Relaxed structures from a DFT study of Pd on Si's site in Si (Fd-3m)

They can include metastable forms, forms that only their symmetry keeps from distorting, and reference structures, such as a clean host or a free molecule. Many lattices were held, and may come from another functional. Learned potentials proposed many of the starting structures, and made any amorphous part.

A supercell with the defect (1 Pd and 215 Si atoms, charge +1, net moment 1 μB), relaxed in HSE06:
216
Lattice="16.3327 0 0 0 0 16.3327 0 -16.3327 0" pbc="T T T"
Si 0.677 -15.655 0.683
Si 6.122 -15.653 0.678
Si 11.56 -15.656 0.688
Si 3.401 -12.932 0.68
Si 8.843 -12.929 0.672
Si 14.29 -12.933 0.679
Si 0.68 -10.211 0.677
Si 6.125 -10.207 0.674
Si 11.569 -10.21 0.679
Si 3.403 -7.49 0.672
Si 8.846 -7.486 0.679
Si 14.29 -7.49 0.682
Si 0.676 -4.773 0.689
Si 6.122 -4.763 0.68
Si 11.566 -4.766 0.683
Si 3.4 -2.042 0.679
Si 8.842 -2.042 0.683
Si 14.286 -2.046 0.688
Si 4.765 -14.289 2.039
Si 10.205 -14.292 2.045
Si 15.651 -14.291 2.041
Si 2.043 -11.567 2.039
Si 7.488 -11.567 2.035
Si 12.933 -11.57 2.04
Si 4.765 -8.844 2.035
Si 10.209 -8.847 2.039
Si 15.654 -8.849 2.042
Si 2.041 -6.128 2.045
Si 7.485 -6.123 2.039
Si 12.93 -6.126 2.042
Si 4.762 -3.399 2.041
Si 10.206 -3.402 2.042
Si 15.651 -3.406 2.046
Si 2.041 -0.681 2.041
Si 7.484 -0.678 2.042
Si 12.926 -0.681 2.046
Si 3.402 -15.65 3.397
Si 8.845 -15.652 3.404
Si 14.291 -15.652 3.403
Si 0.682 -12.929 3.397
Si 6.129 -12.928 3.395
Si 11.577 -12.929 3.406
Si 3.405 -10.203 3.395
Si 8.849 -10.207 3.399
Si 14.292 -10.209 3.402
Si 0.68 -7.487 3.404
Si 6.125 -7.483 3.399
Si 11.569 -7.486 3.402
Si 3.403 -4.755 3.407
Si 8.846 -4.762 3.403
Si 14.29 -4.765 3.407
Si 0.68 -2.04 3.403
Si 6.123 -2.039 3.403
Si 11.566 -2.042 3.407
Si 4.775 -11.558 4.748
Si 2.045 -14.286 4.757
Si 7.489 -14.283 4.76
Si 12.942 -14.295 4.775
Si 10.214 -11.567 4.76
Si 15.659 -11.57 4.764
Si 2.05 -8.842 4.759
Si 7.491 -8.841 4.758
Si 12.934 -8.847 4.764
Si 4.765 -6.118 4.761
Si 10.209 -6.123 4.764
Si 15.654 -6.125 4.765
Si 2.037 -3.389 4.775
Si 7.485 -3.398 4.764
Si 12.93 -3.402 4.767
Si 4.761 -0.672 4.765
Si 10.207 -0.678 4.766
Si 15.649 -0.683 4.761
Si 6.132 -15.651 6.117
Si 11.572 -15.652 6.127
Si 0.682 -15.648 6.113
Si 3.413 -12.918 6.1
Si 8.854 -12.927 6.12
Si 14.31 -12.924 6.141
Si 0.68 -10.198 6.115
Si 6.13 -10.202 6.118
Si 11.574 -10.207 6.124
Si 3.405 -7.478 6.12
Si 8.849 -7.482 6.123
Si 14.292 -7.486 6.126
Si 0.68 -4.761 6.127
Si 6.125 -4.758 6.124
Si 11.569 -4.763 6.127
Si 3.407 -2.021 6.142
Si 8.846 -2.039 6.127
Si 14.292 -2.04 6.127
Si 4.78 -14.258 7.468
Si 10.21 -14.289 7.484
Si 15.683 -14.31 7.512
Si 7.5 -11.558 7.474
Si 12.935 -11.573 7.49
Si 2.073 -11.548 7.464
Si 4.774 -8.831 7.474
Si 10.214 -8.844 7.484
Si 15.66 -8.847 7.487
Si 2.043 -6.122 7.484
Si 7.488 -6.118 7.484
Si 12.933 -6.124 7.487
Si 4.759 -3.396 7.491
Si 10.209 -3.399 7.487
Si 15.651 -3.401 7.487
Si 7.483 -0.672 7.488
Si 12.932 -0.68 7.488
Si 2.018 -0.649 7.513
Si 8.851 -15.65 8.846
Si 3.416 -15.585 8.832
Si 0.753 -12.913 8.83
Si 6.148 -12.919 8.836
Si 11.569 -12.931 8.848
Si 3.413 -10.184 8.835
Si 8.854 -10.203 8.844
Si 14.31 -10.224 8.841
Si 0.682 -7.481 8.846
Si 6.129 -7.478 8.844
Si 11.577 -7.49 8.846
Si 3.4 -4.763 8.849
Si 8.843 -4.755 8.846
Si 14.29 -4.762 8.85
Si 6.108 -2.022 8.843
Si 11.571 -2.041 8.85
Si 14.292 -15.654 8.858
Si 0.676 -2.042 8.858
Si 7.492 -14.287 10.204
Si 12.927 -14.293 10.21
Si 4.78 -11.552 10.174
Si 10.21 -11.567 10.206
Si 15.683 -11.596 10.227
Si 12.943 -8.858 10.212
Si 2.045 -8.84 10.203
Si 7.489 -8.844 10.199
Si 4.765 -6.122 10.206
Si 10.204 -6.128 10.208
Si 15.651 -6.124 10.208
Si 2.039 -3.405 10.21
Si 7.474 -3.39 10.212
Si 12.918 -3.415 10.209
Si 10.208 -0.681 10.208
Si 15.623 -0.709 10.212
Si 4.736 -0.649 10.229
Pd 1.978 -14.352 10.269
Si 3.416 -12.917 11.502
Si 11.567 -15.655 11.571
Si 6.136 -15.649 11.567
Si 8.851 -12.93 11.567
Si 14.292 -12.941 11.571
Si 0.682 -10.197 11.565
Si 6.131 -10.201 11.568
Si 11.572 -10.211 11.569
Si 3.402 -7.481 11.566
Si 8.844 -7.488 11.569
Si 14.291 -7.486 11.569
Si 0.677 -4.766 11.572
Si 6.122 -4.761 11.569
Si 11.56 -4.772 11.573
Si 14.269 -2.064 11.583
Si 3.391 -2.042 11.573
Si 8.846 -2.041 11.569
Si 0.599 -15.739 11.656
Si 4.737 -14.312 12.9
Si 10.208 -14.291 12.931
Si 2.019 -11.596 12.899
Si 7.484 -11.571 12.922
Si 12.932 -11.571 12.929
Si 4.761 -8.849 12.921
Si 10.207 -8.849 12.927
Si 15.649 -8.844 12.932
Si 2.041 -6.125 12.931
Si 7.484 -6.126 12.927
Si 12.926 -6.129 12.931
Si 4.762 -3.401 12.93
Si 10.203 -3.407 12.931
Si 15.647 -3.412 12.936
Si 7.488 -0.683 12.933
Si 12.92 -0.686 12.935
Si 15.623 -14.296 12.959
Si 2.037 -0.713 12.962
Si 3.391 -15.656 14.292
Si 8.847 -15.653 14.29
Si 14.269 -15.666 14.313
Si 0.676 -12.942 14.292
Si 6.108 -12.926 14.272
Si 11.571 -12.933 14.29
Si 3.407 -10.226 14.27
Si 8.846 -10.21 14.289
Si 14.292 -10.21 14.29
Si 0.68 -7.486 14.29
Si 6.123 -7.487 14.289
Si 11.566 -7.49 14.292
Si 3.399 -4.762 14.291
Si 8.842 -4.766 14.292
Si 14.286 -4.772 14.296
Si 0.667 -2.066 14.316
Si 6.122 -2.041 14.29
Si 11.561 -2.046 14.296
Si 7.475 -14.296 15.64
Si 4.759 -11.574 15.646
Si 10.208 -11.57 15.648
Si 2.037 -8.859 15.639
Si 7.485 -8.848 15.647
Si 4.762 -6.124 15.649
Si 2.039 -14.294 15.655
Si 12.918 -14.292 15.664
Si 15.651 -11.571 15.65
Si 12.93 -8.85 15.652
Si 10.206 -6.126 15.651
Si 15.651 -6.129 15.656
Si 2.041 -3.417 15.666
Si 7.482 -3.403 15.652
Si 12.927 -3.405 15.655
Si 4.762 -0.681 15.65
Si 10.203 -0.682 15.656
Si 15.647 -0.686 15.661
